Relaxed crystal structures

Fe3GaO6 (R-3m), relaxed in r2SCAN+U:
{"group": "R-3m", "cell": {"a": 3.189, "c": 36.166}, "sites": [["Fe", "3a", 0, 0, 0], ["Fe", "6c", 0, 0, 0.2496], ["Ga", "3b", 0, 0, 0.5], ["O", "6c", 0, 0, 0.1928], ["O", "6c", 0, 0, 0.3063], ["O", "6c", 0, 0, 0.4172]]}

Fe3GaO6 (R3), relaxed in r2SCAN+U:
{"group": "R3", "cell": {"a": 5.043, "c": 13.689}, "sites": [["Ga", "3a", 0, 0, 0.1447], ["Fe", "3a", 0, 0, 0.355], ["Fe", "3a", 0, 0, 0.6429], ["Fe", "3a", 0, 0, 0.8535], ["O", "9b", 0.3027, 0, 0.248], ["O", "9b", 0.6908, -0.0052, 0.7497]]}

Fe3GaO6 (R32), relaxed in r2SCAN+U:
{"group": "R32", "cell": {"a": 5.033, "c": 109.669}, "sites": [["Ga", "6c", 0, 0, 0.0129], ["Fe", "6c", 0, 0, 0.0483], ["Fe", "6c", 0, 0, 0.0748], ["Fe", "6c", 0, 0, 0.1114], ["Fe", "6c", 0, 0, 0.1379], ["Fe", "6c", 0, 0, 0.1745], ["Fe", "6c", 0, 0, 0.2009], ["Fe", "6c", 0, 0, 0.2375], ["Fe", "6c", 0, 0, 0.2639], ["Ga", "6c", 0, 0, 0.3003], ["Ga", "6c", 0, 0, 0.326], ["Ga", "6c", 0, 0, 0.3612], ["Fe", "6c", 0, 0, 0.3873], ["Fe", "6c", 0, 0, 0.4238], ["Fe", "6c", 0, 0, 0.4502], ["Fe", "6c", 0, 0, 0.4868], ["O", "9d", 0.6968, 0, 0], ["O", "18f", 0.3055, 0.0008, 0.0616], ["O", "18f", 0.6943, 0, 0.1247], ["O", "18f", 0.3056, 0, 0.1877], ["O", "18f", 0.6942, -0.0002, 0.2507], ["O", "18f", 0.3036, -0.0007, 0.3131], ["O", "18f", 0.6937, -0.0041, 0.3739], ["O", "18f", 0.3057, 0, 0.437], ["O", "9e", 0.6944, 0, 0.5]]}

Fe3GaO6 (P-1), relaxed in r2SCAN+U:
{"group": "P-1", "cell": {"a": 6.434, "b": 6.153, "c": 5.891, "alpha": 90.03, "beta": 103.4, "gamma": 76.23}, "sites": [["Ga", "2i", 0.1806, 0.9551, 0.793], ["Fe", "2i", 0.1818, 0.4545, 0.7921], ["Fe", "2i", 0.6843, 0.828, 0.6875], ["Fe", "2i", 0.6842, 0.3287, 0.6847], ["O", "2i", 0.3244, 0.9186, 0.1047], ["O", "2i", 0.3231, 0.4203, 0.106], ["O", "2i", 0.992, 0.7544, 0.2564], ["O", "2i", 0.9917, 0.25, 0.2559], ["O", "2i", 0.3457, 0.9151, 0.5687], ["O", "2i", 0.3471, 0.4125, 0.5635]]}

Fe3GaO6 (Ia-3), relaxed in r2SCAN+U:
{"group": "Ia-3", "cell": {"a": 9.386}, "sites": [["Ga", "8b", 0.25, 0.25, 0.25], ["Fe", "24d", 0.4639, 0, 0.25], ["O", "48e", 0.3902, 0.158, 0.3811]]}

Fe3GaO6 (P21/c), relaxed in r2SCAN+U:
{"group": "P2_1/c", "cell": {"a": 29.563, "b": 5.034, "c": 5.415, "beta": 95.65}, "sites": [["Ga", "4e", 0.0357, -0.0023, 0.7131], ["Ga", "4e", 0.0862, 0.0016, 0.2906], ["Fe", "4e", 0.1587, 0.4986, 0.2138], ["Fe", "4e", 0.2117, 0.5018, 0.7935], ["Fe", "4e", 0.2844, 0.0006, 0.7126], ["Fe", "4e", 0.3377, -0.0001, 0.2924], ["Fe", "4e", 0.4104, 0.5001, 0.2109], ["Fe", "4e", 0.4636, 0.5002, 0.7907], ["O", "4e", 0.0238, 0.8491, 0.3474], ["O", "4e", 0.0612, 0.3031, 0.5007], ["O", "4e", 0.0976, 0.8449, 0.6557], ["O", "4e", 0.1464, 0.3503, 0.8526], ["O", "4e", 0.1853, 0.806, 0.0033], ["O", "4e", 0.2235, 0.347, 0.1565], ["O", "4e", 0.2726, 0.8471, 0.3502], ["O", "4e", 0.311, 0.3053, 0.5026], ["O", "4e", 0.3496, 0.8476, 0.6548], ["O", "4e", 0.3985, 0.3475, 0.8485], ["O", "4e", 0.437, 0.8054, 0.0008], ["O", "4e", 0.4755, 0.3474, 0.1531]]}

Fe3GaO6 (C2/m), relaxed in r2SCAN+U:
{"group": "C2/m", "cell": {"a": 10.22, "b": 5.978, "c": 14.223, "beta": 89.24}, "sites": [["Ga", "4i", 0.3324, 0, 0.0481], ["Ga", "4i", 0.0014, 0, 0.3769], ["Fe", "4i", 0.3213, 0, 0.2907], ["Fe", "4i", 0.6468, 0, 0.3385], ["Fe", "4i", 0.831, 0, 0.1611], ["Fe", "8j", 0.0779, 0.2452, 0.1588], ["Fe", "4f", 0.25, 0.25, 0.5], ["O", "4i", -0.0049, 0, 0.2425], ["O", "4i", 0.6813, 0, 0.5808], ["O", "4i", 0.3373, 0, 0.9159], ["O", "4i", 0.163, 0, 0.0915], ["O", "4i", 0.8242, 0, 0.4158], ["O", "4i", 0.4986, 0, 0.7534], ["O", "8j", 0.9135, 0.2483, 0.0919], ["O", "8j", 0.5919, 0.2512, 0.4145], ["O", "8j", 0.2626, 0.2307, 0.7545]]}

Fe3GaO6 (R-3), relaxed in r2SCAN+U:
{"group": "R-3", "cell": {"a": 5.039, "c": 27.415}, "sites": [["Fe", "6c", 0, 0, 0.0715], ["Fe", "6c", 0, 0, 0.1775], ["Fe", "6c", 0, 0, 0.4274], ["Ga", "6c", 0, 0, 0.3234], ["O", "18f", 0.0004, 0.3052, 0.8753], ["O", "18f", 0.0047, 0.3072, 0.3739]]}
